Relaxed structures from a DFT study of interstitial H near the interface of amorphous Al2O3 on amorphous InGaZnO4

They can include metastable forms and reference structures, such as a clean host or a free molecule. Learned potentials proposed many of the starting structures, and made any amorphous part.

A periodic cell (Al104Ga40HIn40O316Zn40, charge +1), relaxed in HSE06:
541
Lattice="11 11 0 -11 11 0 0 0 25.6374" pbc="T T T"
O -3.422 9.463 0.22
O 7.579 9.465 0.217
O 0.262 9.905 0.232
O 0.264 20.907 0.23
Ga -2.695 3.75 0.302
Ga -2.695 14.754 0.305
In 2.59 3.953 0.487
In 2.588 14.952 0.485
O -5.3 7.194 0.643
O 5.7 7.196 0.641
Zn -4.083 11.227 0.654
Zn 6.915 11.228 0.65
Zn -7.454 11.548 0.669
Zn 3.542 11.546 0.664
In -1.594 9.071 1.047
In -1.593 20.071 1.047
Ga -5.311 5.31 1.065
O -2.015 5.323 1.078
In -7.422 7.517 1.063
In 3.578 7.519 1.06
O 1.391 7.708 1.114
Ga -5.31 16.312 1.066
O -2.017 16.328 1.08
In -0.046 17.133 1.146
O 1.391 18.709 1.114
In -0.044 6.132 1.15
O -5.154 14.223 1.172
O 5.843 14.224 1.169
O 3.838 5.398 1.287
O 3.837 16.396 1.286
O -1.918 2.681 1.613
Zn -0.009 2.885 1.614
O -7.66 9.811 1.582
O 3.34 9.81 1.581
O -7.939 13.214 1.636
O 3.058 13.21 1.632
O -1.92 13.683 1.616
Zn -0.009 13.885 1.617
O 0.393 0.956 1.726
O 0.389 11.954 1.727
Zn -9.538 9.64 1.822
Zn 1.461 9.641 1.821
O 0.919 4.469 2.191
O 0.916 15.475 2.187
O -5.182 11.289 2.326
O 5.818 11.287 2.324
O -1.345 7.53 2.519
O -2.196 10.56 2.487
O 8.807 10.562 2.481
O -1.342 18.534 2.525
Ga -5.186 13.109 2.568
Ga 5.814 13.108 2.564
O -4.621 5.567 2.858
Zn -2.56 5.796 2.927
O -4.622 16.569 2.859
Zn -2.558 16.799 2.931
O -6.713 7.703 3.074
O 4.286 7.7 3.073
Ga -0.63 11.288 3.085
Ga 10.37 11.29 3.081
Ga -8.153 13.024 3.433
Ga 2.847 13.017 3.429
Zn -2.149 2.86 3.518
O 0.409 9.718 3.489
In -6.725 9.88 3.458
In 4.27 9.876 3.462
Zn -2.149 13.855 3.52
O 0.413 20.725 3.493
O 1.062 6.71 3.714
O 1.069 17.72 3.72
O -3.842 13.057 3.832
O 7.162 13.055 3.821
O -6.398 13.669 3.881
O 4.601 13.664 3.877
Ga 1.353 4.869 3.97
Ga -0.257 7.971 3.951
Zn -6.006 15.677 3.973
Zn 4.991 15.674 3.971
Ga 1.355 15.873 3.964
Ga -0.251 18.979 3.954
In -3.621 10.906 4.133
In 7.375 10.906 4.12
O 2.907 11.343 4.125
O -8.086 11.352 4.126
O -1.706 4.55 4.269
Zn 2.878 7.118 4.267
In -4.992 7.33 4.284
In 6.006 7.329 4.287
O -1.707 15.549 4.265
Zn 2.886 18.12 4.279
O 1.651 3.004 4.381
O -4.975 9.386 4.409
O 6.024 9.384 4.404
O 1.651 14.004 4.367
O -0.883 1.454 4.484
O -0.884 12.452 4.487
O 3.212 5.181 4.574
O 3.212 16.18 4.567
O -3.116 6.911 5.013
Zn -9.383 10.192 5.029
Zn 1.611 10.174 5.027
O -3.12 17.902 5.018
O -8.026 8.839 5.136
O 2.969 8.825 5.139
O -2.258 10.08 5.513
O 8.735 10.066 5.497
Ga -5.296 13.405 5.498
Ga 5.694 13.4 5.501
O -4.843 15.212 5.538
O 6.152 15.208 5.534
Zn 0.127 2.957 5.675
O -0.382 8.114 5.745
Zn 0.123 13.956 5.665
O -0.379 19.121 5.751
O 0.854 4.906 5.895
In -2.778 5.017 5.95
O -4.454 11.866 5.941
O 6.559 11.869 5.934
O 0.849 15.903 5.88
In -2.761 16.006 5.956
O -5.953 6.849 6.124
O 5.045 6.842 6.128
In 2.79 4.047 6.379
In 2.782 15.021 6.363
In -1.228 11.542 6.496
In 9.759 11.532 6.474
In -2.357 8.239 6.572
O -6.862 13.338 6.599
O 4.128 13.304 6.586
In -2.361 19.229 6.567
Zn 0.261 6.539 6.716
O -10.185 10.744 6.724
O 0.828 10.737 6.725
Zn 0.271 17.534 6.705
In -7.129 8.313 6.937
O -1.255 2.583 7.049
In 3.848 8.279 6.952
O -1.276 13.604 7.036
Zn -8.267 11.948 7.139
Zn 2.726 11.928 7.117
O 1.503 2.546 7.212
O 1.483 13.531 7.186
O -6.876 10.423 7.329
O 4.149 10.363 7.322
Zn -5.389 5.39 7.373
O -1.625 6.311 7.369
Zn -5.365 16.396 7.364
O -1.613 17.31 7.367
O 1.722 7.686 7.619
O 1.726 18.687 7.603
In -4.636 10.825 7.679
In 6.348 10.816 7.664
O -3.573 4.42 7.783
O -3.959 8.822 7.807
O 7.048 8.818 7.814
O -3.573 15.438 7.792
Ga 0.81 9.303 7.911
Ga 0.806 20.294 7.889
O 3.982 4.51 8.035
O 3.974 15.483 7.999
O 8.422 11.42 8.138
O -2.57 11.429 8.155
In -2.911 13.564 8.514
In 8.08 13.551 8.506
Ga -6.572 13.721 8.541
O -0.887 9.065 8.623
Ga 4.401 13.708 8.554
O -0.874 20.065 8.648
O -4.917 12.895 8.666
O 6.072 12.878 8.655
In 0.23 2.999 8.807
In 0.239 14.025 8.807
Zn -2.459 5.506 9.005
O -6.809 8.332 9.029
Zn -2.429 16.51 9.009
O 4.161 8.296 9.075
O 3.326 12.153 9.113
Ga -7.126 10.223 9.216
Ga 3.869 10.205 9.211
O -7.681 12.213 9.182
O -5.103 6.103 9.265
O 5.893 6.129 9.26
O -9.035 9.756 9.33
O 1.952 9.761 9.357
O -0.041 12.097 9.538
O -0.058 1.098 9.585
O -1.554 3.792 9.634
Zn 2.232 7.597 9.598
In -4.718 8.129 9.634
In 6.29 8.146 9.647
O -1.561 14.796 9.64
Zn 2.238 18.575 9.562
O -5.312 10.388 9.794
O 5.686 10.364 9.801
In -1.638 10.936 9.99
In 9.341 10.909 9.963
O 1.655 14.894 10.02
O 1.661 3.864 10.067
Ga -1.055 7.915 10.111
Zn 1.656 11.518 10.135
Ga -1.02 18.907 10.141
O -2.703 7.057 10.209
Zn -9.387 11.44 10.162
O -2.683 18.06 10.219
Ga 4.654 5.302 10.297
O 0.438 6.919 10.347
O -6.492 14.447 10.38
O 4.503 14.427 10.369
Ga 4.681 16.287 10.36
O 0.47 17.916 10.39
Zn -4.856 12.229 10.563
Zn 6.127 12.24 10.552
O -2.914 12.506 10.596
O 8.084 12.496 10.588
O 3.12 6.338 10.819
O 3.204 17.428 10.76
Ga -8.111 13.886 11.082
Ga 2.856 14.02 11.193
O -1.27 9.367 11.291
O -1.259 20.375 11.307
In 1.111 5.325 11.534
In 1.175 16.318 11.605
In -1.825 2.85 11.733
O -8.858 12.361 11.722
O 2.178 12.407 11.717
O 3.381 9.336 11.844
In -1.814 13.839 11.752
O -7.634 9.372 11.857
O -5.576 5.933 12.018
O 5.387 5.911 11.989
Zn -3.494 6.271 11.957
Ga -6.791 7.517 11.978
Ga 4.201 7.504 11.979
O -5.122 8.484 11.952
O 5.885 8.453 11.965
Zn -3.435 17.271 11.961
O -5.763 12.22 12.239
O 5.255 12.196 12.239
O -0.109 3.768 12.275
O -0.066 14.689 12.271
O -2.921 4.515 12.374
Zn -6.014 10.327 12.414
Zn 5.007 10.309 12.399
O -2.903 15.518 12.402
O 2.832 15.264 12.513
O 2.932 3.97 12.658
O -0.87 1.136 12.822
O -0.865 12.072 12.787
Ga 0.937 1.238 13.097
Ga -1.211 8.921 13.086
Ga 0.953 12.26 13.07
Ga -1.21 19.914 13.1
O -2.714 7.747 13.196
O -2.709 18.744 13.206
Ga 2.291 9.119 13.34
H 2.439 3.484 13.362
Zn 4.455 4.945 13.45
O 0.552 8.26 13.386
Ga -8.715 9.11 13.354
Zn 4.341 15.901 13.44
O 0.542 19.275 13.429
O 3.275 7.343 13.529
O 3.267 18.36 13.521
O 0.798 5.582 13.625
O 0.588 16.612 13.642
Ga -5.045 13.017 13.695
Ga 5.924 13.033 13.693
Ga -4.322 8.431 13.759
Ga 6.686 8.427 13.775
O -3.197 13.173 13.768
O 7.779 13.193 13.785
O 1.535 10.74 13.935
Al -3.267 4.066 14.044
O -9.48 10.743 13.959
O -5.104 14.816 14.042
O 5.858 14.832 14.008
Al 0.062 4.04 14.069
O -4.756 10.185 14.071
O 6.249 10.177 14.077
Al 0.065 14.994 14.06
Al -3.237 15.055 14.072
O 1.187 2.643 14.233
O 1.02 13.533 14.338
Al 0.707 6.975 14.618
O -1.506 9.917 14.578
O 9.48 9.922 14.582
Al 0.65 17.973 14.654
O -1.558 3.892 14.816
In 9.258 12.037 14.781
In -1.685 12.05 14.788
O -1.556 14.818 14.846
O -3.548 5.577 15.031
O -3.531 16.581 15.048
O -7.887 9.229 15.119
O 3.126 9.231 15.107
O -5.247 7.608 15.226
O 5.749 7.61 15.236
O 4.149 5.698 15.347
Al -7.354 7.504 15.338
Al 3.667 7.515 15.341
O -5.672 12.447 15.381
O 5.315 12.445 15.376
O 4.131 16.698 15.355
O -0.78 7.201 15.525
O -0.799 18.231 15.604
Al -9.042 10.429 15.701
Al 1.959 10.426 15.682
Al -4.811 10.922 15.677
Al 6.173 10.924 15.677
O 1.976 17.77 15.748
O 3.096 3.42 15.844
Al -5.172 5.691 15.84
O 1.995 6.79 15.765
O 3.08 14.405 15.849
Al -5.154 16.7 15.862
Al -2.335 6.462 16.012
Al -1.147 8.937 16.013
Al -1.163 19.966 16.043
Al 1.415 2.541 16.058
O 0.681 4.281 16.052
Al 2.466 5.065 16.099
Al 1.413 13.524 16.089
O 0.673 15.267 16.1
Al 2.455 16.048 16.099
Al -2.358 17.488 16.07
O -3.168 11.303 16.215
O 7.815 11.304 16.227
O -0.453 1.909 16.303
O -8.758 12.017 16.305
O 2.244 11.997 16.321
O -2.774 8.209 16.364
O 8.201 8.249 16.372
O 0.468 9.634 16.379
O -0.467 12.871 16.448
Al -6.382 13.765 16.422
Al 4.601 13.757 16.422
O 0.456 20.667 16.394
Al -1.181 3.573 16.638
Al -1.165 14.572 16.663
O -5.456 9.738 16.797
O 5.533 9.749 16.808
O -5.24 15.108 16.798
O 5.758 15.091 16.774
Al -4.46 8.209 16.93
Al 6.528 8.228 16.948
O -2.064 5.143 17.184
O -2.915 13.796 17.239
O 8.094 13.804 17.215
O -2.067 16.136 17.202
O -7.047 7.663 17.293
O 3.973 7.659 17.301
O -4.353 6.382 17.371
O -4.33 17.403 17.375
Al -3.705 4.319 17.613
Al -3.699 15.304 17.637
O 2.722 10.149 17.684
O -8.275 10.167 17.673
Al -6.809 9.308 17.838
Al -3.09 12.141 17.771
Al 7.906 12.155 17.774
O 2.52 5.215 17.865
Al 4.19 9.308 17.855
O -6.703 12.938 17.931
O 4.298 12.925 17.933
O 2.522 16.214 17.867
O 1.525 2.586 18.055
Al 0.976 9.571 18.099
Al -8.364 12.064 18.143
O 1.539 13.579 18.066
Al 0.976 20.585 18.106
Al 2.632 12.051 18.151
Al 2.741 6.879 18.343
Al 2.734 17.877 18.341
O -0.68 3.502 18.476
O -0.676 14.511 18.499
Al 1.157 4.312 18.647
O 1.379 7.938 18.578
O -0.796 9.086 18.598
O -4.51 11.535 18.64
Al 1.153 15.306 18.64
O 1.379 18.951 18.575
O -0.799 20.099 18.599
Al -0.091 1.807 18.714
O -4.247 8.493 18.709
O 6.749 8.502 18.725
O 6.499 11.545 18.653
O 9.352 11.822 18.732
Al -0.107 12.79 18.652
O -10.116 11.218 18.845
O 0.877 11.204 18.833
O -1.666 11.807 18.75
O 0.114 5.739 18.897
O 0.122 16.749 18.9
Al -3.791 6.78 19.142
Al -1.545 5.042 19.216
Al -1.535 16.048 19.217
Al -3.787 17.786 19.155
O -3.524 4.728 19.325
O -2.056 6.821 19.339
Al -0.306 7.431 19.292
O -3.527 15.74 19.338
O -2.051 17.832 19.332
Al -0.301 18.439 19.291
Al -5.876 12.508 19.47
Al 5.119 12.509 19.474
O -6.448 9.345 19.62
O 4.553 9.348 19.632
Al -1.515 10.303 19.663
Al 9.487 10.318 19.663
Al -4.616 9.963 19.785
Al 6.385 9.973 19.799
O 3.478 6.737 19.946
O -7.658 11.884 19.88
O 3.341 11.878 19.885
O 3.469 17.738 19.947
O 1.889 4.247 20.347
O -5.042 6.383 20.345
O 1.879 15.246 20.346
O 5.963 6.389 20.358
O 0.455 12.917 20.449
O 0.464 1.925 20.473
O -3.008 10.179 20.504
O 7.998 10.197 20.509
O -5.011 13.801 20.455
O 5.985 13.803 20.455
Al -6.149 7.761 20.734
Al 4.858 7.767 20.741
Al -10.013 11.199 20.735
Al 0.973 11.2 20.724
Al -4.839 15.623 20.793
Al 6.155 15.622 20.787
O -1.219 4.691 20.944
O -8.93 9.757 20.851
O 2.061 9.756 20.852
Al -7.237 10.468 20.941
Al 3.752 10.465 20.948
O -5.431 11.351 20.872
O 5.569 11.355 20.88
O -1.225 15.707 20.946
O 0.107 7.468 21.015
O 0.11 18.475 21.014
Al 2.962 5.481 21.061
O -0.56 10.382 21.093
Al 2.954 16.475 21.057
O -0.555 21.395 21.093
O -4.797 8.784 21.442
O 6.212 8.791 21.447
Al 1.32 3.013 21.491
Al 1.303 14.002 21.476
O 4.384 4.572 21.641
O 4.379 15.572 21.638
Al 0.065 5.776 21.815
Al 1.662 8.173 21.774
Al -4.398 12.66 21.815
Al 6.599 12.664 21.815
Al 0.063 16.778 21.812
Al 1.667 19.17 21.775
O -7.379 8.246 22
O 3.623 8.254 22
Al -3.409 9.618 22.128
Al 7.598 9.627 22.133
O 1.836 6.287 22.152
O -2.735 13.345 22.249
O 8.262 13.346 22.246
O 1.832 17.282 22.153
O -3.812 4.855 22.301
O -3.809 15.854 22.307
Al -2.13 4.2 22.39
Al -2.124 15.2 22.392
O -9.992 11.468 22.541
O 0.998 11.471 22.535
O -8.298 13.455 22.507
O 2.692 13.457 22.502
O 0.46 3.992 22.642
O 0.443 14.979 22.636
O -7.13 10.934 22.751
O 3.864 10.937 22.753
Al -0.395 10.243 22.874
Al -6.845 14.365 22.916
Al 4.146 14.365 22.913
Al -0.39 21.244 22.876
O -1.945 9.075 22.984
O 9.062 9.078 22.983
O -4.01 11.104 22.997
O 6.993 11.11 23.003
O -1.215 5.935 23.082
O -5.386 13.39 23.127
O 5.609 13.392 23.125
O -1.209 16.938 23.087
O 0.763 8.858 23.273
Al -8.524 11.851 23.31
Al 2.466 11.854 23.305
O 0.767 19.858 23.273
O -5.961 6.454 23.603
O 5.041 6.459 23.6
Al -6.848 7.918 23.628
Al 4.151 7.921 23.628
Al -4.417 5.759 23.708
Al -5.647 10.838 23.724
Al 5.351 10.842 23.723
Al -4.416 16.762 23.711
Al -1.716 7.461 23.753
Al -1.714 18.463 23.754
Al -2.297 12.727 23.866
Al 8.7 12.724 23.862
O -1.684 3.541 24.194
O -3.413 7.161 24.186
O -5.63 9.132 24.236
O 5.368 9.136 24.236
O -1.009 11.53 24.179
O 9.993 11.531 24.175
O -1.686 14.543 24.201
O -3.412 18.165 24.185
Al 0.101 3.926 24.328
Al 0.101 14.924 24.326
O -6.93 14.477 24.681
O 4.065 14.477 24.678
O 2.833 8.053 24.759
O 2.835 19.053 24.76
Al 1.042 8.394 25.006
O -8.857 11.53 24.965
O 2.137 11.528 24.961
Al -5.28 13.643 25.021
Al 5.717 13.646 25.018
Al 1.045 19.395 25.007
O -4.304 4.613 25.101
O -4.303 15.617 25.105
O 1.003 5.122 25.226
O -0.731 7.658 25.22
Al -4.441 8.216 25.183
Al 6.558 8.22 25.182
O -5.804 11.81 25.217
O 5.195 11.813 25.216
O -3.495 12.957 25.176
O 7.505 12.959 25.174
O 1.003 16.121 25.221
O -0.73 18.661 25.222
O 0.571 2.562 25.33
O 0.569 13.562 25.333
Al 0.434 0.738 25.492
Al 0.431 11.737 25.493
